Relaxed structures from a DFT study of interstitial O near the interface of Si4O5N2 on Si(001)

They can include metastable forms and reference structures, such as a clean host or a free molecule. Learned potentials proposed many of the starting structures, and made any amorphous part.

A periodic cell (H6N22O55Si154, charge +1, net moment 1 μB), relaxed in r2SCAN:
237
Lattice="11.5491 0 0 0 11.5491 0 -0.5436 -0.5228 28.8671" pbc="T T T"
O 10.932 7.326 0.151
O 0.534 11.208 0.165
O 3.35 11.265 0.326
Si 10.458 11.395 0.381
Si 9.371 3.882 0.486
O 5.144 6.018 0.596
Si 4.986 11.24 0.634
Si 2.162 3.568 0.658
Si 4.585 7.538 0.653
Si 5.14 3.263 0.824
Si 9.489 7.477 0.994
Si 2.284 7.584 1.017
Si 1.896 11.296 1.095
Si 9.859 1.808 1.599
O 5.572 8.065 1.841
Si 9.57 9.62 1.946
Si 5.464 5.221 2.032
Si 1.794 5.529 2.044
Si 5.317 1.457 2.188
O 8.35 1.475 2.18
Si 1.804 1.797 2.211
Si 9.396 5.523 2.202
Si 5.565 9.65 2.306
Si 1.83 9.401 2.406
Si 7.287 1.676 3.418
Si 11.367 1.844 3.418
Si 7.398 5.585 3.397
Si 11.397 5.558 3.431
Si 7.638 9.651 3.405
Si 3.649 5.549 3.514
Si 11.335 9.455 3.513
Si 3.578 1.711 3.675
Si 3.701 9.552 3.752
Si 7.501 7.593 4.699
Si 7.452 3.659 4.768
Si 11.348 7.496 4.818
Si 11.332 11.433 4.798
Si 3.658 3.685 4.939
Si 11.358 3.699 4.861
Si 3.695 7.498 4.891
Si 7.508 11.428 4.908
Si 3.6 11.418 5.084
Si 9.397 7.522 6.141
Si 9.445 -0.113 6.214
Si 5.603 3.668 6.242
Si 9.392 3.687 6.167
Si 1.723 7.528 6.194
Si 5.639 7.539 6.19
Si 1.711 3.683 6.258
Si 1.625 11.417 6.28
Si 5.595 11.39 6.286
Si 9.405 5.617 7.544
Si 9.425 9.465 7.521
Si 1.703 1.774 7.626
Si 5.599 1.759 7.617
Si 9.435 1.788 7.585
Si 1.721 5.626 7.595
Si 5.618 5.62 7.572
Si 5.58 9.444 7.59
Si 1.685 9.457 7.559
Si 3.654 1.746 8.939
Si 3.672 5.631 8.934
Si 11.331 5.628 8.938
Si 3.618 9.473 8.901
Si 7.518 9.478 8.921
Si 11.33 9.471 8.92
Si 7.517 1.751 8.955
Si 11.344 1.772 8.971
Si 7.516 5.622 8.952
Si -0.191 -0.17 10.32
Si 3.641 -0.177 10.297
Si 7.506 -0.169 10.327
Si -0.191 3.691 10.302
Si 3.662 3.673 10.273
Si 7.503 3.677 10.282
Si 3.631 7.581 10.281
Si 7.512 7.57 10.287
Si 11.354 7.576 10.289
Si 9.419 3.638 11.624
Si 1.751 3.654 11.648
Si 5.581 3.68 11.636
Si 9.44 7.599 11.641
Si 5.566 7.653 11.62
Si 1.744 -0.178 11.698
Si 5.549 -0.168 11.671
Si 9.439 -0.163 11.688
Si 1.722 7.552 11.676
Si 9.463 5.606 12.849
Si 5.519 5.688 12.855
Si 5.549 1.755 13.021
Si 1.737 5.58 12.975
Si 1.731 1.749 13.066
Si 9.43 1.753 13.058
Si 1.788 9.457 13.091
Si 5.6 9.517 13.118
Si 9.432 9.489 13.081
Si 7.499 5.769 14.053
Si -0.232 5.429 14.26
Si 3.678 5.669 14.32
Si -0.199 1.702 14.449
Si 7.468 1.719 14.389
Si 3.66 1.807 14.444
Si -0.169 9.415 14.407
Si 3.7 9.456 14.537
Si 7.541 9.621 14.523
Si 7.313 3.852 15.292
Si -0.137 7.358 15.531
Si 7.515 7.546 15.596
Si -0.192 -0.244 15.814
Si 3.727 -0.104 15.824
Si -0.274 3.606 15.842
Si 3.601 3.801 15.752
Si 3.723 7.47 15.881
Si 7.612 -0.019 16.063
Si 9.055 3.853 16.757
Si 5.612 4.441 16.811
Si 9.476 7.08 16.783
Si 1.671 6.876 16.935
Si 1.739 0.172 17.032
H 1.715 1.671 17.031
Si 5.768 6.795 16.96
Si 1.694 4.367 17.074
Si 5.573 -0.045 17.322
N 9.276 5.424 17.413
Si 9.677 -0.045 17.485
O 8.294 2.753 17.783
O 1.357 7.846 18.228
O 5.356 10.103 18.211
N 5.646 1.338 18.437
O 6.035 3.949 18.353
N 9.766 7.628 18.417
O 10.242 1.114 18.53
O 6.274 6.968 18.514
O 9.464 10.227 18.463
Si 6.894 2.594 18.618
O 1.98 3.701 18.552
Si 9.695 6 18.952
Si 1.841 -0.059 19.368
Si 9.38 8.93 19.429
O 11.13 5.434 19.451
N 3.557 -0.111 19.621
O 3.408 8.659 19.559
Si 4.421 9.93 19.558
Si 1.799 8.37 19.688
Si 4.537 1.312 19.805
Si 7.13 7.054 19.895
Si 10.865 1.321 20.037
N 1.043 1.482 19.954
Si 1.923 3.032 20.035
N 7.792 8.657 20.017
N 1.178 9.986 20.049
O 7.4 2.317 20.119
N 8.478 5.915 20.125
N 3.485 2.522 20.576
O 1.349 7.094 20.674
O 7.554 -0.307 20.802
Si 0.441 5.692 20.812
O 10.367 9.022 20.767
O 5.406 9.696 20.816
O 10.598 -0.008 20.912
O 10.14 2.506 20.879
H 6.137 6.825 20.944
O 1.323 4.288 20.972
Si 7.011 9.741 21.071
Si 7.049 1.178 21.244
Si -0.106 10.193 21.181
N 5.368 1.151 21.355
Si 9.01 5.64 21.733
N 10.746 5.858 22.023
H 2.893 0.538 22.1
Si 3.884 1.618 22.084
O 8.614 4.153 22.227
Si 9.255 2.674 22.254
O 8.009 1.642 22.46
O 8.104 6.697 22.561
O 7.317 9.275 22.605
O 0.557 10.375 22.66
Si 7.237 7.821 23.319
O 5.652 7.423 23.375
O 10.201 2.466 23.537
O 3.967 2.056 23.655
H 1.282 4.739 23.724
Si 10.972 6.161 23.707
O 10.826 7.748 24.046
Si 1.037 10.9 24.145
N 0.883 5.476 24.292
O 3.249 8.105 24.337
O 2.548 -0.069 24.368
H 7.081 4.386 24.359
O 9.66 5.544 24.463
O 0.093 0.575 24.596
Si 4.723 7.52 24.696
Si 3.602 1.046 24.919
Si 10.531 1.692 24.911
N 7.847 7.762 24.92
N 0.9 9.5 25.112
N 7.124 4.959 25.191
Si 8.397 6.102 25.317
Si 10.925 8.773 25.303
O 9.803 9.934 25.32
O 4.936 0.287 25.437
O 4.616 6.04 25.398
Si 2.219 8.527 25.539
O 9.251 0.952 25.581
N 5.394 8.634 25.826
O -0.462 2.808 25.932
Si 1.372 5.579 25.943
Si 7.076 8.849 26.031
N 7.3 10.572 26.008
O 3.041 1.958 26.136
Si 5.748 5.155 26.19
O 1.835 7.101 26.214
Si 8.939 11.023 26.168
O 2.48 4.48 26.388
Si 5.965 -0.067 26.657
O 10.885 7.96 26.699
O 2.98 9.405 26.654
N 5.103 3.684 26.823
N 8.882 6.2 26.939
Si 3.404 3.3 27.006
N 0.024 5.303 26.98
Si 4.471 9.118 27.175
O 6.521 1.31 27.312
Si -0.398 3.669 27.288
O 6.309 6.041 27.445
Si 10.473 6.555 27.407
O 7.456 8.408 27.556
O 9.327 10.948 27.744
Si 7.64 6.824 27.947
N 5.134 10.55 27.892
Si 6.066 2.74 27.956
O 9.788 3.711 28.113
O 4.382 7.909 28.233
O 0.612 2.872 28.264
H 1.219 7.318 28.532
O 7.384 3.423 28.594
N 3.144 2.994 28.72

A periodic cell (H6N22O55Si154, charge -2), relaxed in r2SCAN:
237
Lattice="11.5491 0 0 0 11.5491 0 -0.5436 -0.5228 28.8671" pbc="T T T"
O 10.906 7.278 0.143
Si 9.227 4.044 0.307
O 0.462 11.202 0.259
O 3.343 11.272 0.321
O 5.172 6.027 0.55
Si 10.373 11.225 0.55
Si 4.59 7.538 0.619
Si 4.986 11.255 0.646
Si 2.192 3.564 0.668
O 9.315 2.505 0.751
Si 5.195 3.284 0.789
Si 9.46 7.39 0.999
Si 2.298 7.565 1.015
Si 1.886 11.288 1.119
O 5.597 8.07 1.781
Si 9.586 1.438 1.976
Si 5.481 5.226 2.001
Si 1.821 5.509 2.037
Si 9.581 9.464 1.994
Si 5.514 1.463 2.119
Si 1.848 1.786 2.203
Si 9.39 5.441 2.177
Si 5.583 9.644 2.285
Si 1.864 9.381 2.405
Si 7.584 1.625 3.325
Si 7.407 5.539 3.387
Si 11.412 5.505 3.405
Si 7.647 9.591 3.41
Si 11.405 1.786 3.454
Si 3.681 5.541 3.502
Si 11.379 9.39 3.534
Si 3.715 1.7 3.605
Si 3.741 9.526 3.745
Si 7.499 3.596 4.743
Si 7.522 7.538 4.708
Si 11.367 7.432 4.823
Si 11.39 11.378 4.816
Si 3.714 3.656 4.906
Si 11.393 3.661 4.862
Si 3.724 7.479 4.89
Si 7.576 11.404 4.868
Si 3.668 11.421 5.041
Si 9.422 7.485 6.149
Si 5.652 3.645 6.224
Si 1.763 3.659 6.237
Si 9.423 3.664 6.161
Si 1.753 7.489 6.192
Si 5.665 7.509 6.198
Si 9.492 11.398 6.211
Si 1.702 11.385 6.265
Si 5.656 11.377 6.256
Si 9.433 5.587 7.545
Si 1.726 9.427 7.545
Si 9.452 9.434 7.518
Si 1.738 1.75 7.606
Si 5.631 1.738 7.599
Si 9.463 1.759 7.571
Si 1.759 5.592 7.586
Si 5.646 5.586 7.564
Si 5.621 9.432 7.571
Si 3.686 1.728 8.927
Si 7.545 1.735 8.945
Si 3.704 5.61 8.934
Si 11.367 5.601 8.932
Si 3.657 9.452 8.893
Si 7.548 9.462 8.92
Si 11.368 9.457 8.91
Si 11.374 1.753 8.955
Si 7.541 5.602 8.951
Si -0.174 -0.183 10.316
Si 7.526 -0.184 10.325
Si -0.163 3.669 10.301
Si 3.688 3.651 10.273
Si 7.525 3.656 10.281
Si -0.168 7.56 10.28
Si 3.659 7.563 10.283
Si 7.535 7.555 10.287
Si 3.662 11.354 10.291
Si 1.775 3.64 11.643
Si 9.442 3.626 11.618
Si 5.602 3.669 11.633
Si 5.59 7.643 11.618
Si 9.468 7.594 11.63
Si 1.763 -0.185 11.689
Si 5.567 -0.176 11.666
Si 9.458 -0.168 11.687
Si 1.747 7.546 11.665
Si 9.483 5.601 12.84
Si 5.539 5.678 12.852
Si 5.56 1.744 13.019
Si 1.753 5.574 12.967
Si 1.747 1.741 13.066
Si 9.44 1.747 13.061
Si 1.798 9.452 13.081
Si 5.614 9.513 13.117
Si 9.445 9.484 13.081
Si 7.518 5.765 14.048
Si -0.216 5.435 14.256
Si 3.693 5.669 14.315
Si -0.187 1.708 14.448
Si 7.476 1.722 14.389
Si 3.676 1.81 14.444
Si -0.155 9.42 14.408
Si 3.704 9.457 14.531
Si 7.553 9.62 14.527
Si 7.32 3.855 15.296
Si -0.131 7.362 15.53
Si 7.52 7.541 15.593
Si -0.197 -0.234 15.817
Si 3.733 -0.102 15.822
Si -0.268 3.615 15.842
Si 3.605 3.804 15.754
Si 3.724 7.474 15.875
Si 7.621 -0.02 16.062
Si 9.063 3.861 16.751
Si 5.614 4.452 16.801
Si 9.479 7.088 16.769
Si 5.769 6.797 16.945
Si 1.678 6.877 16.923
Si 1.74 0.188 17.023
H 1.716 1.685 17.061
Si 1.693 4.383 17.06
Si 5.58 -0.037 17.309
N 9.274 5.432 17.42
Si 9.676 -0.024 17.481
O 8.302 2.771 17.803
O 1.367 7.852 18.229
O 5.362 10.123 18.23
N 5.649 1.349 18.442
O 6.028 3.964 18.358
N 9.768 7.638 18.418
O 6.267 6.987 18.512
O 9.488 10.249 18.479
O 10.226 1.128 18.56
Si 6.893 2.615 18.611
O 1.968 3.728 18.56
Si 9.687 6.012 18.946
Si 1.834 -0.042 19.352
Si 9.387 8.942 19.418
O 11.115 5.443 19.469
N 3.548 -0.094 19.63
O 3.41 8.677 19.585
Si 4.42 9.952 19.562
Si 1.799 8.383 19.681
Si 4.531 1.329 19.792
Si 7.126 7.079 19.881
N 1.034 1.499 19.967
Si 1.91 3.052 20.031
N 7.794 8.682 20.007
N 1.173 9.999 20.044
Si 10.857 1.331 20.055
O 7.385 2.354 20.126
N 8.471 5.939 20.128
N 3.476 2.541 20.571
O 1.348 7.112 20.681
O 7.553 -0.271 20.785
Si 0.433 5.715 20.817
O 10.365 9.029 20.77
O 5.409 9.722 20.825
O 10.6 0.002 20.936
O 10.137 2.506 20.926
H 6.141 6.859 20.94
O 1.313 4.307 20.986
Si 7.017 9.772 21.053
Si 7.033 1.207 21.234
Si -0.105 10.197 21.176
N 5.355 1.165 21.351
Si 9.001 5.672 21.732
N 10.735 5.904 22.026
H 2.881 0.552 22.091
Si 3.869 1.632 22.071
O 8.612 4.182 22.233
Si 9.229 2.692 22.281
O 7.972 1.67 22.467
O 8.093 6.731 22.561
O 7.343 9.324 22.59
O 0.563 10.365 22.656
O 5.646 7.506 23.346
Si 7.238 7.875 23.308
O 3.951 2.074 23.64
O 10.122 2.475 23.599
H 1.254 4.794 23.701
Si 10.954 6.217 23.709
O 10.792 7.799 24.077
Si 1.02 10.916 24.137
H 7.08 4.432 24.313
N 0.876 5.54 24.269
O 3.239 8.184 24.309
O 2.528 -0.044 24.355
O 9.644 5.583 24.45
O 0.059 0.585 24.559
Si 4.713 7.593 24.666
Si 3.587 1.067 24.91
N 7.838 7.817 24.908
Si 10.524 1.704 24.958
N 7.092 5.024 25.131
N 0.884 9.533 25.124
O 4.58 6.099 25.325
Si 8.375 6.149 25.298
O 4.921 0.309 25.425
Si 10.913 8.806 25.353
O 9.801 9.969 25.448
Si 2.216 8.572 25.531
O 9.297 0.973 25.726
N 5.389 8.688 25.809
O -0.402 2.83 25.922
Si 1.368 5.62 25.925
Si 7.07 8.898 26.035
N 7.301 10.622 26.037
O 3.008 1.981 26.111
Si 5.709 5.213 26.125
O 1.853 7.137 26.19
Si 8.936 11.051 26.316
O 2.454 4.502 26.353
O 2.978 9.457 26.633
Si 5.951 -0.019 26.663
N 5.052 3.739 26.731
O 10.905 7.972 26.731
N 0.024 5.335 26.948
N 8.865 6.241 26.912
Si 3.378 3.324 26.986
Si 4.465 9.16 27.17
O 6.501 1.388 27.256
Si -0.368 3.699 27.282
O 6.27 6.137 27.346
Si 10.459 6.557 27.404
O 7.456 8.44 27.553
Si 6.048 2.843 27.863
Si 7.615 6.846 27.929
N 5.127 10.586 27.883
O 9.244 10.948 27.904
O 9.797 3.779 28.053
O 4.354 7.927 28.192
O 0.638 2.917 28.259
O 7.337 3.719 28.282
H 1.209 7.303 28.539
N 3.17 2.992 28.693

A periodic cell (H6N22O55Si154, charge -1, net moment 1 μB), relaxed in r2SCAN:
237
Lattice="11.5491 0 0 0 11.5491 0 -0.5436 -0.5228 28.8671" pbc="T T T"
O 10.902 7.284 0.144
Si 9.223 4.052 0.302
O 0.449 11.212 0.281
O 3.339 11.277 0.333
Si 10.359 11.23 0.55
O 5.168 6.031 0.553
Si 4.588 7.543 0.622
Si 4.983 11.257 0.642
Si 2.184 3.567 0.664
O 9.307 2.518 0.765
Si 5.188 3.286 0.785
Si 9.456 7.394 0.993
Si 2.294 7.57 1.014
Si 1.88 11.293 1.127
O 5.586 8.067 1.797
Si 9.584 1.449 1.981
Si 5.476 5.229 2
Si 1.821 5.514 2.037
Si 9.577 9.465 1.996
Si 5.51 1.467 2.119
Si 1.847 1.792 2.208
Si 9.393 5.448 2.175
Si 5.575 9.646 2.287
Si 1.858 9.384 2.407
Si 7.579 1.619 3.331
Si 7.407 5.54 3.382
Si 11.412 5.509 3.405
Si 7.64 9.594 3.413
Si 11.404 1.792 3.461
Si 3.679 5.544 3.504
Si 11.374 9.394 3.536
Si 3.712 1.703 3.609
Si 3.735 9.53 3.749
Si 7.507 3.598 4.737
Si 7.52 7.54 4.703
Si 11.367 7.436 4.821
Si 11.388 11.382 4.818
Si 3.715 3.66 4.907
Si 11.396 3.667 4.865
Si 3.724 7.481 4.889
Si 7.571 11.402 4.875
Si 3.663 11.424 5.043
Si 9.421 7.487 6.145
Si 5.656 3.641 6.218
Si 1.765 3.661 6.238
Si 9.426 3.666 6.164
Si 1.753 7.49 6.191
Si 5.664 7.509 6.195
Si 9.49 11.4 6.213
Si 1.698 11.39 6.267
Si 5.651 11.376 6.258
Si 9.432 5.59 7.547
Si 1.726 9.43 7.544
Si 9.454 9.435 7.519
Si 5.634 1.738 7.6
Si 1.738 1.753 7.609
Si 9.465 1.762 7.574
Si 1.762 5.595 7.588
Si 5.654 5.586 7.563
Si 5.621 9.431 7.571
Si 3.688 1.729 8.927
Si 7.546 1.735 8.947
Si 3.709 5.608 8.931
Si 11.367 5.604 8.932
Si 3.656 9.453 8.89
Si 7.548 9.461 8.919
Si 11.37 9.456 8.909
Si 11.377 1.755 8.958
Si 7.544 5.602 8.954
Si -0.169 -0.184 10.314
Si 7.53 -0.184 10.325
Si -0.163 3.671 10.3
Si 3.691 3.652 10.271
Si 7.529 3.657 10.282
Si -0.165 7.561 10.279
Si 3.664 7.564 10.278
Si 7.538 7.556 10.288
Si 3.665 11.354 10.288
Si 1.778 3.64 11.642
Si 9.445 3.626 11.62
Si 5.605 3.667 11.634
Si 5.592 7.642 11.619
Si 9.47 7.592 11.632
Si 1.768 -0.187 11.689
Si 5.57 -0.177 11.665
Si 9.462 -0.17 11.685
Si 1.75 7.543 11.666
Si 9.486 5.599 12.842
Si 5.542 5.678 12.853
Si 5.565 1.743 13.02
Si 1.757 5.572 12.968
Si 1.75 1.74 13.064
Si 9.446 1.746 13.059
Si 1.803 9.451 13.083
Si 5.619 9.512 13.117
Si 9.451 9.483 13.08
Si 7.521 5.764 14.046
Si -0.213 5.43 14.255
Si 3.696 5.665 14.313
Si -0.182 1.704 14.445
Si 7.482 1.718 14.387
Si 3.678 1.806 14.441
Si -0.151 9.416 14.407
Si 3.712 9.455 14.531
Si 7.559 9.62 14.523
Si 7.326 3.852 15.292
Si -0.127 7.358 15.529
Si 7.527 7.541 15.591
Si -0.189 -0.236 15.816
Si 3.736 -0.104 15.822
Si -0.265 3.61 15.841
Si 3.608 3.801 15.753
Si 3.73 7.47 15.873
Si 7.623 -0.019 16.064
Si 9.065 3.856 16.752
Si 5.618 4.447 16.798
Si 9.484 7.082 16.772
Si 5.775 6.796 16.945
Si 1.683 6.876 16.925
Si 1.745 0.183 17.025
H 1.727 1.681 17.046
Si 1.698 4.375 17.064
Si 5.581 -0.038 17.313
N 9.278 5.427 17.418
Si 9.681 -0.03 17.483
O 8.301 2.763 17.794
O 1.371 7.848 18.227
O 5.36 10.118 18.222
N 5.649 1.348 18.438
O 6.034 3.962 18.352
N 9.771 7.634 18.415
O 6.271 6.982 18.508
O 9.489 10.24 18.47
O 10.231 1.125 18.553
Si 6.895 2.61 18.611
O 1.97 3.721 18.558
Si 9.689 6.008 18.949
Si 1.836 -0.045 19.357
Si 9.388 8.938 19.418
O 11.118 5.439 19.466
N 3.551 -0.097 19.624
O 3.411 8.674 19.577
Si 4.422 9.948 19.56
Si 1.801 8.38 19.682
Si 4.532 1.327 19.793
Si 7.126 7.076 19.882
N 1.036 1.495 19.964
Si 1.912 3.048 20.034
N 7.794 8.679 20.003
N 1.175 9.995 20.042
Si 10.858 1.328 20.053
O 7.389 2.351 20.123
N 8.471 5.936 20.127
N 3.478 2.537 20.57
O 1.348 7.109 20.678
O 7.554 -0.274 20.778
Si 0.433 5.712 20.818
O 10.367 9.024 20.766
O 5.412 9.72 20.819
O 10.599 -0.004 20.927
O 10.137 2.503 20.921
H 6.136 6.857 20.937
O 1.313 4.304 20.983
Si 7.02 9.771 21.051
Si 7.036 1.203 21.233
Si -0.105 10.194 21.175
N 5.358 1.163 21.348
Si 9 5.67 21.734
N 10.735 5.904 22.026
H 2.886 0.548 22.091
Si 3.873 1.63 22.072
O 8.613 4.179 22.231
Si 9.232 2.689 22.279
O 7.976 1.666 22.464
O 8.09 6.729 22.559
O 7.346 9.323 22.587
O 0.563 10.365 22.655
O 5.644 7.51 23.346
Si 7.237 7.875 23.308
O 3.952 2.073 23.64
O 10.126 2.475 23.596
H 1.25 4.792 23.706
Si 10.951 6.219 23.708
O 10.788 7.801 24.077
Si 1.02 10.916 24.136
H 7.075 4.432 24.315
N 0.873 5.542 24.271
O 3.236 8.187 24.311
O 2.528 -0.046 24.355
O 9.641 5.584 24.449
O 0.058 0.584 24.559
Si 4.71 7.596 24.665
Si 3.585 1.067 24.91
N 7.836 7.818 24.908
Si 10.526 1.705 24.955
N 7.089 5.024 25.134
N 0.881 9.534 25.125
O 4.575 6.102 25.325
Si 8.373 6.149 25.296
O 4.92 0.312 25.429
Si 10.911 8.808 25.352
Si 2.213 8.573 25.533
O 9.799 9.97 25.452
O 9.299 0.978 25.728
N 5.387 8.689 25.811
O -0.397 2.831 25.919
Si 1.364 5.623 25.926
Si 7.069 8.9 26.034
N 7.299 10.625 26.04
O 3.006 1.981 26.112
Si 5.704 5.217 26.124
O 1.85 7.138 26.195
Si 8.934 11.056 26.314
O 2.448 4.503 26.358
O 2.974 9.455 26.64
Si 5.95 -0.015 26.663
N 5.047 3.743 26.733
O 10.901 7.974 26.732
N 8.861 6.241 26.913
Si 3.373 3.325 26.982
N 0.021 5.336 26.952
Si 4.464 9.162 27.169
O 6.499 1.391 27.264
Si -0.374 3.699 27.277
O 6.263 6.138 27.349
Si 10.455 6.56 27.403
O 7.454 8.443 27.554
Si 6.043 2.848 27.861
Si 7.609 6.849 27.924
N 5.123 10.59 27.886
O 9.238 10.956 27.907
O 9.786 3.772 28.041
O 4.36 7.938 28.205
O 0.621 2.917 28.269
O 7.325 3.728 28.296
H 1.204 7.305 28.538
N 3.162 2.993 28.694

A periodic cell (H6N22O55Si154, charge -1, net moment 1 μB), relaxed in r2SCAN:
237
Lattice="11.5491 0 0 0 11.5491 0 -0.5436 -0.5228 28.8671" pbc="T T T"
O 10.937 7.334 0.142
O 0.542 11.208 0.133
O 3.352 11.261 0.293
Si 10.471 11.4 0.379
Si 9.374 3.886 0.491
O 5.148 6.024 0.578
Si 4.584 7.54 0.644
Si 4.984 11.24 0.636
Si 2.171 3.575 0.657
Si 5.151 3.272 0.829
Si 9.496 7.486 1
Si 2.286 7.59 1.016
Si 1.901 11.298 1.079
Si 9.87 1.812 1.596
O 5.582 8.071 1.817
Si 9.58 9.631 1.942
Si 5.468 5.229 2.024
Si 1.794 5.532 2.027
Si 5.319 1.458 2.172
O 8.358 1.467 2.163
Si 1.812 1.796 2.186
Si 9.398 5.528 2.198
Si 5.571 9.655 2.291
Si 1.838 9.415 2.394
Si 7.293 1.678 3.403
Si 11.38 1.845 3.409
Si 7.397 5.595 3.389
Si 11.401 5.566 3.424
Si 7.642 9.654 3.397
Si 3.65 5.56 3.503
Si 11.346 9.457 3.509
Si 3.582 1.716 3.663
Si 3.712 9.558 3.74
Si 7.505 7.6 4.694
Si 7.455 3.661 4.752
Si 11.364 3.702 4.847
Si 11.35 7.5 4.814
Si 11.344 11.438 4.79
Si 3.661 3.69 4.921
Si 3.697 7.508 4.88
Si 7.514 11.434 4.896
Si 3.608 11.427 5.069
Si 9.403 7.526 6.139
Si 9.454 -0.111 6.203
Si 1.716 3.689 6.247
Si 5.606 3.672 6.229
Si 9.395 3.69 6.154
Si 1.728 7.532 6.19
Si 5.641 7.545 6.184
Si 1.638 11.416 6.272
Si 5.601 11.393 6.277
Si 9.41 5.619 7.536
Si 9.43 9.471 7.513
Si 1.709 1.777 7.613
Si 5.605 1.763 7.605
Si 9.44 1.791 7.573
Si 1.725 5.63 7.585
Si 5.626 5.622 7.562
Si 5.587 9.448 7.584
Si 1.69 9.46 7.553
Si 3.66 1.75 8.931
Si 7.522 1.756 8.947
Si 3.678 5.632 8.926
Si 7.521 5.623 8.947
Si 11.338 5.628 8.932
Si 3.623 9.475 8.898
Si 7.525 9.483 8.918
Si 11.336 9.476 8.916
Si 11.349 1.776 8.961
Si -0.19 -0.164 10.317
Si 3.645 -0.173 10.293
Si 7.51 -0.165 10.324
Si -0.184 3.693 10.3
Si 3.67 3.675 10.269
Si 7.51 3.679 10.279
Si -0.191 7.579 10.284
Si 3.639 7.582 10.278
Si 7.52 7.575 10.284
Si 9.425 3.64 11.62
Si 1.758 3.656 11.643
Si 5.586 3.684 11.631
Si 9.448 7.602 11.635
Si 5.573 7.655 11.614
Si 1.748 -0.173 11.691
Si 5.553 -0.162 11.666
Si 9.442 -0.157 11.687
Si 1.728 7.552 11.668
Si 9.47 5.609 12.847
Si 5.53 5.691 12.854
Si 5.553 1.757 13.018
Si 1.743 5.583 12.973
Si 1.737 1.752 13.065
Si 9.432 1.758 13.06
Si 1.792 9.46 13.081
Si 5.605 9.521 13.114
Si 9.435 9.492 13.079
Si 7.507 5.771 14.052
Si -0.226 5.434 14.257
Si 3.687 5.672 14.315
Si -0.194 1.708 14.446
Si 7.469 1.726 14.386
Si 3.668 1.812 14.441
Si -0.162 9.417 14.4
Si 3.701 9.458 14.531
Si 7.545 9.623 14.522
Si 7.318 3.857 15.296
Si -0.133 7.364 15.529
Si 7.517 7.547 15.597
Si -0.191 -0.24 15.81
Si 3.733 -0.1 15.82
Si -0.27 3.612 15.843
Si 3.606 3.806 15.752
Si 3.725 7.474 15.877
Si 7.618 -0.017 16.058
Si 9.063 3.859 16.751
Si 5.615 4.446 16.808
Si 9.479 7.088 16.773
Si 1.676 6.878 16.925
Si 1.742 0.178 17.023
H 1.716 1.676 17.049
Si 5.77 6.795 16.953
Si 1.697 4.376 17.063
Si 5.581 -0.043 17.312
N 9.279 5.431 17.414
Si 9.678 -0.04 17.472
O 8.304 2.765 17.795
O 1.363 7.847 18.229
O 5.364 10.111 18.22
N 5.653 1.34 18.44
O 6.034 3.953 18.36
N 9.773 7.635 18.418
O 10.244 1.118 18.53
O 6.272 6.975 18.516
O 9.473 10.24 18.472
Si 6.899 2.602 18.613
O 1.983 3.715 18.553
Si 9.7 6.007 18.943
Si 1.845 -0.053 19.354
Si 9.387 8.937 19.423
O 11.132 5.438 19.454
N 3.559 -0.105 19.627
O 3.412 8.666 19.57
Si 4.426 9.938 19.558
Si 1.801 8.375 19.683
Si 4.542 1.317 19.797
Si 7.135 7.06 19.886
Si 10.869 1.327 20.028
N 1.048 1.489 19.953
Si 1.926 3.039 20.027
N 7.798 8.663 20.016
N 1.18 9.991 20.047
O 7.399 2.325 20.121
N 8.484 5.922 20.123
N 3.489 2.528 20.572
O 1.354 7.101 20.678
O 7.558 -0.301 20.805
Si 0.446 5.698 20.809
O 10.368 9.032 20.77
O 5.41 9.702 20.82
O 10.604 0.003 20.914
O 10.143 2.512 20.875
H 6.15 6.832 20.944
O 1.329 4.294 20.975
Si 7.015 9.744 21.067
Si 7.05 1.185 21.24
Si -0.102 10.201 21.175
N 5.369 1.155 21.354
Si 9.016 5.646 21.726
N 10.751 5.862 22.02
H 2.893 0.544 22.097
Si 3.884 1.623 22.077
Si 9.258 2.679 22.247
O 8.62 4.159 22.225
O 8.01 1.649 22.457
O 8.112 6.701 22.559
O 7.322 9.279 22.603
O 0.56 10.388 22.657
Si 7.243 7.825 23.315
O 5.658 7.426 23.367
O 10.205 2.466 23.529
O 3.967 2.064 23.647
H 1.281 4.742 23.716
Si 10.976 6.167 23.703
O 10.831 7.755 24.036
Si 1.04 10.909 24.142
N 0.888 5.482 24.284
O 3.255 8.106 24.324
O 2.55 -0.059 24.362
H 7.092 4.392 24.35
O 9.665 5.551 24.459
O 0.098 0.584 24.599
Si 4.73 7.523 24.691
Si 3.607 1.055 24.916
Si 10.53 1.699 24.91
N 7.852 7.768 24.914
N 0.905 9.505 25.102
N 7.13 4.966 25.181
Si 8.402 6.108 25.317
Si 10.928 8.778 25.296
O 9.809 9.941 25.311
O 4.941 0.291 25.425
O 4.624 6.042 25.386
Si 2.226 8.532 25.528
O 9.25 0.953 25.568
N 5.398 8.638 25.816
O -0.475 2.821 25.926
Si 1.379 5.582 25.939
Si 7.078 8.853 26.027
N 7.302 10.576 25.997
O 3.046 1.968 26.127
Si 5.755 5.157 26.185
O 1.84 7.107 26.199
Si 8.94 11.026 26.167
O 2.49 4.486 26.37
O 2.988 9.415 26.632
Si 5.965 -0.065 26.654
O 10.889 7.962 26.687
N 5.11 3.687 26.811
N 8.889 6.206 26.934
Si 3.411 3.307 27.009
N 0.03 5.309 26.97
Si 4.474 9.122 27.171
O 6.521 1.315 27.298
Si -0.386 3.674 27.291
O 6.32 6.05 27.429
Si 10.48 6.559 27.405
O 7.462 8.412 27.547
O 9.33 10.953 27.736
N 5.139 10.551 27.881
Si 6.072 2.745 27.957
Si 7.649 6.829 27.951
O 9.812 3.722 28.129
O 0.646 2.875 28.233
O 4.375 7.9 28.207
H 1.226 7.328 28.528
O 7.406 3.43 28.553
N 3.157 3.005 28.711
